Relaxed structures: F-43m InAs(110) on P3221 SiO2(10-10)

4 cells of InAs(110) on 4 of SiO2(10-10), with [1-1-2] along [1-21-3]; the film is strained by +4.6% and −4.3% in the plane and −0.4% along its normal. The learned potential PET-MAD placed the film on the substrate, for up to three pairs of terminations. DFT then relaxed up to 6 Å on each side of the interface, with the rest of the substrate held and the rest of the film rigid, and the same atoms of each slab alone.

The interface (44 As, 44 In, 120 O and 60 Si atoms), relaxed in r2SCAN+rVV10:
268
Lattice="4.874 5.3827 0 -9.748 10.7655 0 0 0 57.6" pbc="T T F"
O -0.401 4.505 6.669
O -5.275 9.888 6.669
O -0.401 9.888 6.669
O -5.275 15.271 6.669
Si -0.031 3.753 7.92
Si -4.905 9.136 7.92
Si -0.031 9.136 7.92
Si -4.905 14.519 7.92
O -0.739 2.419 8.462
O -5.613 7.802 8.462
O -0.739 7.802 8.462
O -5.613 13.184 8.462
O -3.799 4.196 9.016
O 1.075 4.196 9.016
O -8.673 9.578 9.016
O -3.799 9.578 9.016
O -2.746 6.56 9.606
O 2.128 6.56 9.606
O -7.62 11.943 9.606
O -2.746 11.943 9.606
Si -1.279 1.794 9.852
Si -6.153 7.177 9.852
Si -1.279 7.177 9.852
Si -6.153 12.559 9.852
Si -3.714 5.38 10.128
Si 1.16 5.38 10.128
Si -8.588 10.763 10.128
Si -3.714 10.763 10.128
O -0.319 0.599 10.358
O -5.193 5.982 10.358
O -0.319 5.982 10.358
O -5.193 11.364 10.358
O -1.312 2.972 10.954
O -6.186 8.355 10.954
O -1.312 8.355 10.954
O -6.186 13.738 10.954
O -3.178 4.76 11.511
O 1.696 4.76 11.511
O -8.052 10.143 11.511
O -3.178 10.143 11.511
Si -2.255 3.579 12.114
Si 2.619 3.579 12.114
Si -7.129 8.961 12.114
Si -2.255 8.961 12.114
O 1.676 2.396 12.678
O -3.198 7.778 12.678
O 1.676 7.778 12.678
O -3.198 13.161 12.678
O -1.33 4.193 13.279
O 3.544 4.193 13.279
O -6.204 9.575 13.279
O -1.33 9.575 13.279
O -0.345 1.19 13.847
O -5.219 6.573 13.847
O -0.345 6.573 13.847
O -5.219 11.956 13.847
Si 1.132 1.794 14.073
Si -3.742 7.177 14.073
Si 1.132 7.177 14.073
Si -3.742 12.56 14.073
Si -1.305 5.383 14.373
Si 3.569 5.383 14.373
Si -6.179 10.765 14.373
Si -1.305 10.765 14.373
O -2.782 5.987 14.599
O 2.092 5.987 14.599
O -7.656 11.37 14.599
O -2.782 11.37 14.599
O 1.107 2.984 15.168
O -3.767 8.367 15.168
O 1.107 8.367 15.168
O -3.767 13.75 15.168
O -0.762 4.779 15.766
O 4.112 4.779 15.766
O -5.636 10.161 15.766
O -0.762 10.161 15.766
Si 0.173 3.588 16.334
Si -4.701 8.971 16.334
Si 0.173 8.971 16.334
Si -4.701 14.354 16.334
O -0.762 2.398 16.902
O -5.636 7.781 16.902
O -0.762 7.781 16.902
O -5.636 13.164 16.902
O -3.767 4.193 17.5
O 1.107 4.193 17.5
O -8.641 9.575 17.5
O -3.767 9.575 17.5
O -2.782 6.573 18.068
O 2.092 6.573 18.068
O -7.656 11.956 18.068
O -2.782 11.956 18.068
Si -1.305 1.794 18.294
Si -6.179 7.177 18.294
Si -1.305 7.177 18.294
Si -6.179 12.56 18.294
Si -3.742 5.383 18.594
Si 1.132 5.383 18.594
Si -8.616 10.765 18.594
Si -3.742 10.765 18.594
O -0.345 0.604 18.82
O -5.219 5.987 18.82
O -0.345 5.987 18.82
O -5.219 11.37 18.82
O -1.33 2.984 19.389
O -6.204 8.367 19.389
O -1.33 8.367 19.389
O -6.204 13.75 19.389
O -3.199 4.779 19.987
O 1.675 4.779 19.987
O -8.073 10.161 19.987
O -3.199 10.161 19.987
Si -2.264 3.588 20.555
Si 2.61 3.588 20.555
Si -7.138 8.971 20.555
Si -2.264 8.971 20.555
O 1.675 2.398 21.123
O -3.199 7.781 21.123
O 1.675 7.781 21.123
O -3.199 13.164 21.123
O -1.33 4.193 21.721
O 3.544 4.193 21.721
O -6.204 9.575 21.721
O -1.33 9.575 21.721
O -0.345 1.19 22.289
O -5.219 6.573 22.289
O -0.345 6.573 22.289
O -5.219 11.956 22.289
Si 1.132 1.794 22.515
Si -3.742 7.177 22.515
Si 1.132 7.177 22.515
Si -3.742 12.56 22.515
Si -1.315 5.379 22.818
Si 3.569 5.395 22.804
Si -6.148 10.757 22.831
Si -1.303 10.77 22.807
O -2.795 5.976 23.03
O 2.08 5.972 23.028
O -7.627 11.382 23.045
O -2.781 11.37 23.04
O -3.641 8.412 23.57
O 1.112 8.408 23.551
O 0.892 2.856 23.715
O -3.811 13.71 23.652
O -0.858 4.712 24.223
O 4.172 4.84 24.191
O -5.484 10.198 24.197
O -0.719 10.229 24.203
Si 0.229 9.043 24.733
Si -0.263 3.304 24.764
Si -4.404 9.137 24.795
Si -4.823 14.3 24.763
O -1.447 2.226 25.128
O -5.961 13.233 25.177
O -0.713 7.875 25.311
O -5.206 7.984 25.544
O -3.341 9.841 25.842
O -3.651 4.2 25.872
O -3.967 14.686 26.089
O 0.48 3.551 26.178
O 2.121 5.506 26.403
O -2.754 6.65 26.351
O -7.48 11.5 26.373
O -2.431 12.315 26.394
Si 3.152 6.774 26.521
Si -1.27 7.209 26.649
Si -6.23 12.488 26.594
Si -3.405 11.13 26.843
O -4.958 11.512 26.84
O -0.277 0.739 26.856
Si -5.808 7.363 26.895
Si -3.581 5.376 26.984
Si -8.682 10.646 26.968
Si 0.811 4.837 27.079
O -0.364 5.933 27.054
O -5.077 5.946 27.266
O 2.73 7.578 27.838
O -1.247 8.251 27.902
O -6.394 13.443 27.861
O -5.715 8.371 28.131
In -2.301 4.879 29.117
As -3.241 11.255 29.233
As 0.203 3.95 29.268
As -8.826 10.296 29.299
In -0.861 1.537 29.397
In -5.007 13.278 29.392
As -1.894 7.564 29.488
In -4.243 8.875 29.508
In -1.403 11.65 31.203
As -3.918 4.995 31.285
As 2.266 6.577 31.4
In -0.032 7.982 31.367
In 1.452 4.118 31.53
In -7.333 10.609 31.461
As -6.422 13.036 31.557
As -5.53 8.734 31.709
As -0.272 3.712 33.511
In -2.503 5.2 33.522
As -1.531 7.619 33.528
As -2.776 11.552 33.505
In 3.675 6.656 33.607
In -3.704 9.134 33.575
As -8.901 10.341 33.564
In -4.827 13.237 33.613
In 1.182 3.857 35.693
As -3.995 4.946 35.694
As 2.097 6.291 35.694
In -0.036 7.894 35.693
As -5.214 8.982 35.694
In -7.347 10.586 35.693
In -1.255 11.931 35.693
As -6.432 13.02 35.694
As -0.34 3.6 37.838
In -2.473 5.203 37.838
In 3.619 6.549 37.838
As -1.558 7.637 37.838
In -3.692 9.24 37.838
As -8.869 10.328 37.838
As -2.777 11.674 37.838
In -4.91 13.277 37.838
In 1.182 3.857 39.982
As -3.995 4.946 39.983
As 2.097 6.291 39.983
In -0.036 7.894 39.982
As -5.214 8.982 39.983
In -7.347 10.586 39.982
In -1.255 11.931 39.982
As -6.432 13.02 39.983
As -0.34 3.6 42.127
In -2.473 5.203 42.127
In 3.619 6.549 42.127
As -1.558 7.637 42.127
In -3.692 9.24 42.127
As -8.869 10.328 42.127
As -2.777 11.674 42.127
In -4.91 13.277 42.127
In 1.182 3.857 44.271
As -3.995 4.946 44.272
As 2.097 6.291 44.272
In -0.036 7.894 44.271
As -5.214 8.982 44.272
In -7.347 10.586 44.271
In -1.255 11.931 44.271
As -6.432 13.02 44.272
As -0.305 3.6 46.438
In -2.448 5.197 46.378
In 3.644 6.542 46.378
As -1.524 7.637 46.438
In -3.667 9.234 46.378
As -8.835 10.329 46.438
As -2.742 11.674 46.438
In -4.885 13.271 46.378
As -3.999 4.955 48.523
As 2.093 6.3 48.523
As -5.218 8.992 48.523
As -6.436 13.029 48.523
In 1.176 3.871 48.645
In -0.043 7.908 48.645
In -7.354 10.6 48.645
In -1.261 11.945 48.645
In -0.815 1.257 50.191
In -2.033 5.294 50.191
In -3.252 9.331 50.191
In -4.47 13.368 50.191
As -0.155 3.647 50.938
As -1.374 7.684 50.938
As -8.685 10.376 50.938
As -2.592 11.721 50.938

The strained slab of F-43m InAs(110) alone (44 As and 44 In atoms), relaxed in r2SCAN+rVV10:
88
Lattice="4.874 5.3827 0 -9.748 10.7655 0 0 0 35.84" pbc="T T F"
As -0.164 3.645 6.954
As -1.382 7.682 6.954
As -8.693 10.373 6.954
As -2.601 11.719 6.954
In -0.823 1.256 7.701
In -2.042 5.293 7.702
In -3.26 9.33 7.701
In -4.478 13.367 7.702
In 1.161 3.863 9.245
In -0.057 7.9 9.245
In -7.368 10.591 9.245
In -1.275 11.937 9.245
As -4.01 4.951 9.377
As 2.082 6.297 9.377
As -5.229 8.988 9.377
As -6.447 13.026 9.377
As -0.313 3.605 11.46
In -2.458 5.199 11.521
In 3.634 6.545 11.521
As -1.532 7.642 11.46
In -3.677 9.236 11.521
As -8.843 10.333 11.46
As -2.75 11.679 11.46
In -4.896 13.273 11.521
In 1.173 3.856 13.631
As -4.004 4.944 13.632
As 2.088 6.29 13.632
In -0.045 7.893 13.631
As -5.223 8.981 13.632
In -7.356 10.585 13.631
In -1.264 11.93 13.631
As -6.441 13.018 13.632
As -0.349 3.598 15.776
In -2.482 5.202 15.776
In 3.61 6.547 15.776
As -1.567 7.636 15.776
In -3.701 9.239 15.776
As -8.878 10.327 15.776
As -2.786 11.673 15.776
In -4.919 13.276 15.776
In 1.173 3.856 17.92
As -4.004 4.944 17.921
As 2.088 6.29 17.921
In -0.045 7.893 17.92
As -5.223 8.981 17.921
In -7.356 10.585 17.92
In -1.264 11.93 17.92
As -6.441 13.018 17.921
As -0.349 3.598 20.065
In -2.482 5.202 20.065
In 3.61 6.547 20.065
As -1.567 7.636 20.065
In -3.701 9.239 20.065
As -8.878 10.327 20.065
As -2.786 11.673 20.065
In -4.919 13.276 20.065
In 1.173 3.856 22.209
As -4.004 4.944 22.21
As 2.088 6.29 22.21
In -0.045 7.893 22.209
As -5.223 8.981 22.21
In -7.356 10.585 22.209
In -1.264 11.93 22.209
As -6.441 13.018 22.21
In -2.457 5.195 24.316
In 3.635 6.541 24.316
In -3.676 9.232 24.316
In -4.894 13.269 24.316
As -0.314 3.599 24.376
As -1.533 7.636 24.376
As -8.844 10.327 24.376
As -2.751 11.673 24.376
As -4.008 4.954 26.461
As 2.084 6.299 26.461
As -5.227 8.991 26.461
As -6.445 13.028 26.461
In 1.167 3.87 26.583
In -0.052 7.907 26.583
In -7.363 10.598 26.583
In -1.27 11.944 26.583
In -0.824 1.256 28.129
In -2.042 5.293 28.129
In -3.261 9.33 28.129
In -4.479 13.367 28.129
As -0.164 3.646 28.876
As -1.383 7.683 28.876
As -8.694 10.374 28.876
As -2.601 11.72 28.876

The interface (44 As, 44 In, 120 O and 60 Si atoms), relaxed in r2SCAN+rVV10:
268
Lattice="4.874 5.3827 0 -9.748 10.7655 0 0 0 57.6" pbc="T T F"
O 0.984 3.945 7.005
O -3.89 9.328 7.005
O 0.984 9.328 7.005
O -3.89 14.711 7.005
O -2.121 6.143 7.244
O 2.752 6.143 7.244
O -6.995 11.526 7.244
O -2.121 11.526 7.244
Si -3.406 5.165 7.795
Si 1.468 5.165 7.795
Si -8.28 10.547 7.795
Si -3.406 10.547 7.795
Si -1.035 1.584 8.012
Si -5.909 6.967 8.012
Si -1.035 6.967 8.012
Si -5.909 12.349 8.012
O 0.406 1.032 8.101
O -4.468 6.415 8.101
O 0.406 6.415 8.101
O -4.468 11.797 8.101
O -1.316 2.802 8.957
O -6.19 8.185 8.957
O -1.316 8.185 8.957
O -6.19 13.567 8.957
O -2.904 4.863 9.359
O 1.97 4.863 9.359
O -7.778 10.246 9.359
O -2.904 10.246 9.359
Si -2.238 3.586 10.054
Si 2.636 3.586 10.054
Si -7.112 8.969 10.054
Si -2.238 8.969 10.054
O 1.626 2.47 10.629
O -3.248 7.852 10.629
O 1.626 7.852 10.629
O -3.248 13.235 10.629
O -1.302 4.16 11.24
O 3.572 4.16 11.24
O -6.176 9.543 11.24
O -1.302 9.543 11.24
O -0.342 1.18 11.764
O -5.216 6.563 11.764
O -0.342 6.563 11.764
O -5.216 11.946 11.764
Si 1.129 1.802 12.008
Si -3.745 7.185 12.008
Si 1.129 7.185 12.008
Si -3.745 12.568 12.008
Si -1.305 5.383 12.309
Si 3.569 5.383 12.309
Si -6.179 10.765 12.309
Si -1.305 10.765 12.309
O -2.782 5.987 12.535
O 2.092 5.987 12.535
O -7.656 11.37 12.535
O -2.782 11.37 12.535
O 1.107 2.984 13.104
O -3.767 8.367 13.104
O 1.107 8.367 13.104
O -3.767 13.75 13.104
O -0.762 4.779 13.701
O 4.112 4.779 13.701
O -5.636 10.161 13.701
O -0.762 10.161 13.701
Si 0.173 3.588 14.27
Si -4.701 8.971 14.27
Si 0.173 8.971 14.27
Si -4.701 14.354 14.27
O -0.762 2.398 14.838
O -5.636 7.781 14.838
O -0.762 7.781 14.838
O -5.636 13.164 14.838
O -3.767 4.193 15.436
O 1.107 4.193 15.436
O -8.641 9.575 15.436
O -3.767 9.575 15.436
O -2.782 6.573 16.004
O 2.092 6.573 16.004
O -7.656 11.956 16.004
O -2.782 11.956 16.004
Si -1.305 1.794 16.23
Si -6.179 7.177 16.23
Si -1.305 7.177 16.23
Si -6.179 12.56 16.23
Si -3.742 5.383 16.53
Si 1.132 5.383 16.53
Si -8.616 10.765 16.53
Si -3.742 10.765 16.53
O -0.345 0.604 16.756
O -5.219 5.987 16.756
O -0.345 5.987 16.756
O -5.219 11.37 16.756
O -1.33 2.984 17.325
O -6.204 8.367 17.325
O -1.33 8.367 17.325
O -6.204 13.75 17.325
O -3.199 4.779 17.922
O 1.675 4.779 17.922
O -8.073 10.161 17.922
O -3.199 10.161 17.922
Si -2.264 3.588 18.491
Si 2.61 3.588 18.491
Si -7.138 8.971 18.491
Si -2.264 8.971 18.491
O 1.675 2.398 19.059
O -3.199 7.781 19.059
O 1.675 7.781 19.059
O -3.199 13.164 19.059
O -1.33 4.193 19.657
O 3.544 4.193 19.657
O -6.204 9.575 19.657
O -1.33 9.575 19.657
O -0.345 1.19 20.225
O -5.219 6.573 20.225
O -0.345 6.573 20.225
O -5.219 11.956 20.225
Si 1.132 1.794 20.451
Si -3.742 7.177 20.451
Si 1.132 7.177 20.451
Si -3.742 12.56 20.451
Si -1.305 5.383 20.751
Si 3.569 5.383 20.751
Si -6.179 10.765 20.751
Si -1.305 10.765 20.751
O -2.782 5.987 20.977
O 2.092 5.987 20.977
O -7.656 11.37 20.977
O -2.782 11.37 20.977
O 1.107 2.984 21.546
O -3.767 8.367 21.546
O 1.107 8.367 21.546
O -3.767 13.75 21.546
O -0.811 4.718 22.145
O 4.051 4.762 22.144
O -5.657 10.128 22.141
O -0.715 10.196 22.139
Si 0.258 3.653 22.723
Si -4.7 8.952 22.734
Si 0.222 9.023 22.737
Si -4.717 14.368 22.682
O -5.586 7.71 23.29
O -5.626 13.157 23.267
O -0.751 7.907 23.37
O -0.434 2.376 23.462
O 1.242 4.46 23.71
O -8.648 9.763 23.736
O -3.693 4.2 23.906
O -3.79 9.608 23.895
O -2.711 6.554 24.316
O 2.2 6.869 24.408
O -2.671 11.881 24.607
Si -6.068 7.141 24.736
Si -1.317 7.24 24.722
O -7.656 12.067 24.692
Si -6.115 12.64 24.724
Si -1.185 1.94 24.808
Si 1.244 5.618 24.834
Si -3.594 5.391 25.004
Si -8.553 10.755 24.99
Si -3.721 10.732 25.069
O -0.236 6.109 25.179
O -5.178 11.441 25.235
O -5.073 5.979 25.292
O 4.434 5.84 25.402
O -6.05 8.431 25.704
O -5.978 13.949 25.657
O -0.959 3.114 25.866
O -1.533 8.247 25.951
O 1.967 5.019 26.135
O -8.158 9.899 26.249
O -2.852 4.887 26.349
Si 3.477 4.552 26.447
O -3.323 10.048 26.467
Si -6.906 9.068 26.949
Si -1.821 3.842 27.092
Si -2.583 8.743 27.127
O -3.595 7.632 27.644
O -2.773 13.184 27.705
O 2.257 8.054 27.784
O 3.727 4.521 27.981
As -0.235 4.964 28.658
As -8.536 12.014 28.67
As -1.116 9.47 28.847
In -4.824 6.567 29.011
In 0.669 7.502 28.999
In -6.42 10.47 29.061
In 2.161 3.582 29.186
As -7.09 7.889 29.475
In -0.125 0.975 30.902
In -1.524 4.721 30.978
As 2.362 7.676 31.062
In -2.565 9.062 31.061
As -4.813 10.494 31.122
As -3.412 6.565 31.177
As -6.038 14.739 31.241
In -4.11 12.953 31.262
As -0.022 5.113 33.167
In -5.094 6.292 33.224
As -1.118 9.232 33.247
In -6.38 10.307 33.249
As -8.502 11.912 33.199
As -2.379 13.239 33.241
In 2.142 3.584 33.3
In 0.953 7.543 33.257
In -0.246 0.868 35.376
In -1.464 4.905 35.376
As -3.598 6.508 35.376
As 2.495 7.854 35.376
In -2.683 8.942 35.376
As -4.816 10.545 35.376
In -3.901 12.979 35.376
As -6.035 14.582 35.376
In 2.191 3.559 37.52
As 0.058 5.162 37.521
In -5.12 6.25 37.52
In 0.973 7.596 37.52
As -1.161 9.199 37.521
In -6.338 10.287 37.52
As -8.472 11.891 37.521
As -2.379 13.236 37.521
In -0.246 0.868 39.665
In -1.464 4.905 39.665
As -3.598 6.508 39.665
As 2.495 7.854 39.665
In -2.683 8.942 39.665
As -4.816 10.545 39.665
In -3.901 12.979 39.665
As -6.035 14.582 39.665
In 2.191 3.559 41.809
As 0.058 5.162 41.81
In -5.12 6.25 41.809
In 0.973 7.596 41.809
As -1.161 9.199 41.81
In -6.338 10.287 41.809
As -8.472 11.891 41.81
As -2.379 13.236 41.81
In -0.246 0.868 43.954
In -1.464 4.905 43.954
As -3.598 6.508 43.954
As 2.495 7.854 43.954
In -2.683 8.942 43.954
As -4.816 10.545 43.954
In -3.901 12.979 43.954
As -6.035 14.582 43.954
In 2.166 3.565 46.06
As 0.024 5.162 46.121
In -5.145 6.257 46.06
In 0.948 7.602 46.06
As -1.195 9.199 46.121
In -6.363 10.294 46.06
As -8.506 11.89 46.121
As -2.413 13.236 46.121
As -3.594 6.499 48.205
As 2.499 7.844 48.205
As -4.812 10.536 48.205
As -6.031 14.573 48.205
In -0.239 0.854 48.327
In -1.457 4.891 48.327
In -2.676 8.928 48.327
In -3.894 12.965 48.327
In 1.751 3.468 49.873
In -5.56 6.159 49.873
In 0.533 7.505 49.873
In -6.778 10.196 49.873
As -0.127 5.115 50.621
As -1.345 9.152 50.621
As -8.656 11.843 50.621
As -2.564 13.189 50.621
